Relaxed structures from a DFT study of TiCpCl adsorbed on Si-terminated C54-TiSi2(111)

They can include metastable forms and reference structures, such as a clean host or a free molecule. Learned potentials proposed many of the starting structures, and made any amorphous part.

A slab (C5ClH5Si48Ti25), relaxed in rev-vdW-DF2 with the first 30 atoms held:
84
Lattice="11.8869 0 0 -3.2621 11.4608 0 0 0 25" pbc="T T F"
Si 0.07 2.651 6
Si 6.014 2.651 6
Si 2.945 6.471 6
Si 8.889 6.471 6
Si -0.123 10.292 6
Si 5.82 10.292 6
Si 3.042 1.896 6.934
Si 8.986 1.896 6.934
Si -0.026 5.716 6.934
Si 5.917 5.716 6.934
Si 2.849 9.536 6.934
Si 8.792 9.536 6.934
Ti 5.072 0.384 7.256
Ti 11.016 0.384 7.256
Ti 2.004 4.204 7.256
Ti 7.947 4.204 7.256
Ti -1.065 8.024 7.256
Ti 4.879 8.024 7.256
Ti -0.968 3.448 8.19
Ti 4.975 3.448 8.19
Ti 1.907 7.269 8.19
Ti 7.85 7.269 8.19
Ti -1.162 11.089 8.19
Ti 4.782 11.089 8.19
Si 1.062 1.936 8.512
Si 7.005 1.936 8.512
Si 3.937 5.757 8.512
Si 9.88 5.757 8.512
Si 0.868 9.577 8.512
Si 6.812 9.577 8.512
Si -2.124 8.856 9.441
Si 3.772 8.872 9.447
Si 3.987 1.209 9.456
Si 9.942 1.212 9.463
Si 0.923 5.032 9.46
Si 6.853 5.029 9.46
Si 2.91 3.444 9.732
Si 8.864 3.455 9.744
Si -0.132 7.28 9.749
Si 5.744 7.291 9.709
Si 2.73 11.114 9.739
Si 8.664 11.077 9.723
Si -0.057 2.704 10.546
Si 2.819 6.526 10.502
Si -0.233 10.331 10.518
Si 5.684 10.329 10.537
Si 5.886 2.687 10.552
Si 8.81 6.516 10.552
Ti 7.733 8.794 11.027
Ti 1.979 1.168 11.131
Ti 4.854 4.999 11.126
Ti 1.801 8.819 11.148
Ti 7.947 1.187 11.171
Ti -1.071 5.013 11.171
Ti 4.908 0.451 11.887
Ti 10.898 0.478 11.877
Ti 1.847 4.276 11.893
Ti 7.817 4.253 11.912
Ti -1.228 8.104 11.879
Ti 4.808 8.113 12.035
Si 6.763 6.551 12.076
Si 3.794 2.752 12.259
Si 9.765 2.754 12.282
Si 0.693 6.583 12.308
Si -2.408 10.345 12.293
Si 3.587 10.394 12.31
Si 3.015 6.451 12.832
Si 0.219 2.608 12.91
Si 6.127 2.635 12.914
Si -0.037 10.275 12.866
Si 5.878 10.457 12.913
Si 8.978 6.505 12.984
Ti 7.697 8.84 13.944
Cl 5.578 7.589 14.432
H -2.151 10.988 14.954
H -1.459 8.397 15.285
C -2.794 10.195 15.325
C -2.422 8.838 15.53
C 7.758 10.364 15.791
H 7.196 11.294 15.79
C 8.359 8.166 16.113
C 7.318 9.118 16.291
H 8.314 7.113 16.379
H 6.335 8.914 16.705

A slab (C5ClH5Si48Ti25), relaxed in rev-vdW-DF2 with the first 30 atoms held:
84
Lattice="11.8869 0 0 -3.2621 11.4608 0 0 0 25" pbc="T T F"
Si 0.07 2.651 6
Si 6.014 2.651 6
Si 2.945 6.471 6
Si 8.889 6.471 6
Si -0.123 10.292 6
Si 5.82 10.292 6
Si 3.042 1.896 6.934
Si 8.986 1.896 6.934
Si -0.026 5.716 6.934
Si 5.917 5.716 6.934
Si 2.849 9.536 6.934
Si 8.792 9.536 6.934
Ti 5.072 0.384 7.256
Ti 11.016 0.384 7.256
Ti 2.004 4.204 7.256
Ti 7.947 4.204 7.256
Ti -1.065 8.024 7.256
Ti 4.879 8.024 7.256
Ti -0.968 3.448 8.19
Ti 4.975 3.448 8.19
Ti 1.907 7.269 8.19
Ti 7.85 7.269 8.19
Ti -1.162 11.089 8.19
Ti 4.782 11.089 8.19
Si 1.062 1.936 8.512
Si 7.005 1.936 8.512
Si 3.937 5.757 8.512
Si 9.88 5.757 8.512
Si 0.868 9.577 8.512
Si 6.812 9.577 8.512
Si 3.975 1.236 9.449
Si 9.939 1.215 9.45
Si 0.917 5.023 9.454
Si 6.868 5.027 9.462
Si -2.147 8.85 9.454
Si 3.818 8.865 9.454
Si 2.919 3.469 9.742
Si 8.865 3.457 9.731
Si -0.158 7.264 9.721
Si 5.801 7.267 9.734
Si 2.674 11.113 9.707
Si 8.674 11.099 9.729
Si 5.895 2.7 10.534
Si 8.763 6.508 10.547
Si -0.256 10.334 10.528
Si 5.755 10.361 10.521
Si -0.048 2.695 10.551
Si 2.825 6.507 10.554
Ti 1.786 8.808 11.033
Ti 7.946 1.185 11.136
Ti -1.071 5.013 11.133
Ti 7.739 8.81 11.112
Ti 2.003 1.176 11.17
Ti 4.866 5.009 11.167
Ti 10.858 0.46 11.883
Ti 1.868 4.277 11.905
Ti 7.823 4.279 11.891
Ti -1.219 8.087 11.882
Ti 4.767 8.076 11.89
Ti 4.952 0.396 12.008
Si 0.767 6.61 12.239
Si 3.654 10.305 12.152
Si 3.811 2.742 12.278
Si 9.752 2.759 12.273
Si 6.703 6.558 12.279
Si -2.401 10.362 12.293
Si 0.196 2.643 12.918
Si 6.134 2.657 12.882
Si 9.043 6.423 12.911
Si 5.994 10.207 12.883
Si -0.126 10.252 12.901
Si 3.046 6.522 12.962
Ti 1.625 8.688 13.965
Cl 2.754 10.973 14.368
H 0.128 6.156 15.006
H -1.154 8.499 15.337
C 0.57 7.076 15.382
C -0.11 8.309 15.57
C 1.913 7.236 15.832
H 2.67 6.458 15.874
C 0.811 9.236 16.116
C 2.062 8.574 16.274
H 0.605 10.277 16.35
H 2.978 9.022 16.651

A slab (C5ClH5Si48Ti25), relaxed in rev-vdW-DF2 with the first 30 atoms held:
84
Lattice="11.8869 0 0 -3.2621 11.4608 0 0 0 25" pbc="T T F"
Si 0.07 2.651 6
Si 6.014 2.651 6
Si 2.945 6.471 6
Si 8.889 6.471 6
Si -0.123 10.292 6
Si 5.82 10.292 6
Si 3.042 1.896 6.934
Si 8.986 1.896 6.934
Si -0.026 5.716 6.934
Si 5.917 5.716 6.934
Si 2.849 9.536 6.934
Si 8.792 9.536 6.934
Ti 5.072 0.384 7.256
Ti 11.016 0.384 7.256
Ti 2.004 4.204 7.256
Ti 7.947 4.204 7.256
Ti -1.065 8.024 7.256
Ti 4.879 8.024 7.256
Ti -0.968 3.448 8.19
Ti 4.975 3.448 8.19
Ti 1.907 7.269 8.19
Ti 7.85 7.269 8.19
Ti -1.162 11.089 8.19
Ti 4.782 11.089 8.19
Si 1.062 1.936 8.512
Si 7.005 1.936 8.512
Si 3.937 5.757 8.512
Si 9.88 5.757 8.512
Si 0.868 9.577 8.512
Si 6.812 9.577 8.512
Si 0.944 5.036 9.441
Si 6.841 5.052 9.447
Si 3.992 1.212 9.461
Si 9.921 1.209 9.459
Si 3.794 8.85 9.456
Si -2.138 8.852 9.463
Si 2.937 3.459 9.75
Si 8.813 3.471 9.709
Si -0.155 7.257 9.724
Si 5.799 7.293 9.738
Si 2.717 11.084 9.732
Si 8.671 11.096 9.743
Si 5.888 2.707 10.502
Si 2.835 6.51 10.518
Si 8.753 6.51 10.54
Si -0.252 10.345 10.546
Si -0.009 2.696 10.551
Si 5.692 10.328 10.552
Ti -1.086 4.974 11.029
Ti 7.923 1.179 11.126
Ti 4.87 5 11.149
Ti 1.785 8.809 11.131
Ti 1.997 1.194 11.172
Ti 7.753 8.828 11.169
Ti 10.885 0.432 11.91
Ti 4.916 0.456 11.893
Ti 1.84 4.284 11.879
Ti -1.183 8.119 11.878
Ti 4.718 8.091 11.886
Ti 7.876 4.291 12.036
Si 9.832 2.729 12.075
Si 3.761 2.763 12.308
Si 0.658 6.525 12.294
Si 6.661 6.574 12.309
Si -2.315 10.394 12.281
Si 3.601 10.392 12.259
Si 6.083 2.63 12.832
Si 3.025 6.467 12.865
Si 8.955 6.628 12.919
Si 0.025 10.251 12.91
Si 5.934 10.275 12.914
Si 0.162 2.679 12.982
Ti -1.116 4.989 13.948
Cl 8.636 3.77 14.435
H 0.722 7.288 14.977
H 1.704 4.776 15.166
C 0.188 6.415 15.342
C 0.711 5.1 15.467
C -1.139 6.414 15.86
H -1.799 7.274 15.929
C -0.288 4.283 16.06
H -0.2 3.224 16.287
C -1.416 5.104 16.321
H 9.539 4.776 16.77

A slab (C5ClH5Si48Ti25), relaxed in rev-vdW-DF2 with the first 30 atoms held:
84
Lattice="11.8869 0 0 -3.2621 11.4608 0 0 0 25" pbc="T T F"
Si 0.07 2.651 6
Si 6.014 2.651 6
Si 2.945 6.471 6
Si 8.889 6.471 6
Si -0.123 10.292 6
Si 5.82 10.292 6
Si 3.042 1.896 6.934
Si 8.986 1.896 6.934
Si -0.026 5.716 6.934
Si 5.917 5.716 6.934
Si 2.849 9.536 6.934
Si 8.792 9.536 6.934
Ti 5.072 0.384 7.256
Ti 11.016 0.384 7.256
Ti 2.004 4.204 7.256
Ti 7.947 4.204 7.256
Ti -1.065 8.024 7.256
Ti 4.879 8.024 7.256
Ti -0.968 3.448 8.19
Ti 4.975 3.448 8.19
Ti 1.907 7.269 8.19
Ti 7.85 7.269 8.19
Ti -1.162 11.089 8.19
Ti 4.782 11.089 8.19
Si 1.062 1.936 8.512
Si 7.005 1.936 8.512
Si 3.937 5.757 8.512
Si 9.88 5.757 8.512
Si 0.868 9.577 8.512
Si 6.812 9.577 8.512
Si 0.92 5.025 9.449
Si 3.988 1.216 9.451
Si 9.933 1.206 9.461
Si 6.872 5.027 9.464
Si -2.138 8.85 9.46
Si 3.816 8.861 9.462
Si 8.862 3.448 9.74
Si 2.921 3.457 9.73
Si -0.146 7.278 9.73
Si 5.804 7.264 9.736
Si 2.716 11.098 9.737
Si 8.668 11.095 9.716
Si -0.057 2.698 10.547
Si 5.888 2.699 10.545
Si 8.767 6.518 10.541
Si 5.719 10.337 10.494
Si 2.819 6.516 10.56
Si -0.247 10.346 10.583
Ti 1.991 1.198 11.123
Ti -1.072 5.011 11.131
Ti 1.81 8.826 11.091
Ti 7.746 8.823 11.129
Ti 7.925 1.163 11.171
Ti 4.863 5.011 11.158
Ti 4.903 0.436 11.896
Ti 10.895 0.452 11.883
Ti 1.866 4.267 11.89
Ti 7.804 4.265 11.901
Ti -1.205 8.078 11.899
Ti 4.745 8.091 11.879
Si 0.78 6.584 12.225
Si 9.756 2.747 12.263
Si 3.813 2.752 12.27
Si 6.686 6.566 12.275
Si -2.283 10.388 12.256
Si 3.542 10.307 12.467
Si 5.943 10.257 12.824
Si 0.209 2.632 12.914
Si 6.148 2.596 12.903
Si 9.022 6.416 12.899
Si 3.065 6.465 12.98
Si 0.025 10.162 12.982
Ti 1.581 8.414 14.132
H -0.112 5.893 14.799
Cl 3.153 10.213 14.826
H -1.327 8.27 15.175
C 0.323 6.762 15.286
C -0.324 8.01 15.502
H 2.333 6.009 15.937
C 1.612 6.821 15.89
C 0.563 8.841 16.229
C 1.751 8.103 16.477
H 0.378 9.872 16.523
H 2.632 8.471 16.995

A slab (C5ClH5Si48Ti25), relaxed in rev-vdW-DF2 with the first 30 atoms held:
84
Lattice="11.8869 0 0 -3.2621 11.4608 0 0 0 25" pbc="T T F"
Si 0.07 2.651 6
Si 6.014 2.651 6
Si 2.945 6.471 6
Si 8.889 6.471 6
Si -0.123 10.292 6
Si 5.82 10.292 6
Si 3.042 1.896 6.934
Si 8.986 1.896 6.934
Si -0.026 5.716 6.934
Si 5.917 5.716 6.934
Si 2.849 9.536 6.934
Si 8.792 9.536 6.934
Ti 5.072 0.384 7.256
Ti 11.016 0.384 7.256
Ti 2.004 4.204 7.256
Ti 7.947 4.204 7.256
Ti -1.065 8.024 7.256
Ti 4.879 8.024 7.256
Ti -0.968 3.448 8.19
Ti 4.975 3.448 8.19
Ti 1.907 7.269 8.19
Ti 7.85 7.269 8.19
Ti -1.162 11.089 8.19
Ti 4.782 11.089 8.19
Si 1.062 1.936 8.512
Si 7.005 1.936 8.512
Si 3.937 5.757 8.512
Si 9.88 5.757 8.512
Si 0.868 9.577 8.512
Si 6.812 9.577 8.512
Si 3.975 1.236 9.448
Si 9.939 1.215 9.45
Si 0.917 5.023 9.454
Si 6.869 5.027 9.462
Si -2.147 8.849 9.455
Si 3.819 8.864 9.455
Si 2.919 3.469 9.742
Si 8.866 3.457 9.731
Si -0.158 7.264 9.721
Si 5.801 7.266 9.734
Si 2.673 11.113 9.707
Si 8.674 11.099 9.729
Si 5.895 2.7 10.533
Si 8.763 6.508 10.547
Si -0.257 10.333 10.527
Si 5.756 10.362 10.52
Si -0.048 2.695 10.551
Si 2.825 6.507 10.555
Ti 1.786 8.808 11.032
Ti 7.947 1.185 11.136
Ti -1.07 5.013 11.134
Ti 7.738 8.81 11.112
Ti 2.003 1.175 11.17
Ti 4.866 5.008 11.166
Ti 10.859 0.461 11.882
Ti 1.869 4.277 11.904
Ti 7.823 4.279 11.891
Ti -1.218 8.087 11.883
Ti 4.767 8.076 11.891
Ti 4.951 0.397 12.007
Si 3.653 10.305 12.15
Si 0.768 6.612 12.239
Si 3.81 2.742 12.278
Si 9.752 2.759 12.273
Si 6.703 6.558 12.278
Si -2.402 10.362 12.294
Si 0.196 2.645 12.918
Si 6.132 2.66 12.88
Si 9.044 6.42 12.91
Si 5.993 10.209 12.882
Si -0.126 10.254 12.9
Si 3.048 6.521 12.963
Ti 1.629 8.696 13.962
Cl 2.75 10.986 14.36
H 0.336 6.071 15.041
H -1.159 8.298 15.253
C 0.68 7.037 15.403
C -0.111 8.209 15.528
C 1.99 7.331 15.882
H 2.816 6.63 15.964
C 0.706 9.233 16.067
C 2.004 8.688 16.288
H 0.4 10.257 16.267
H 2.862 9.226 16.682
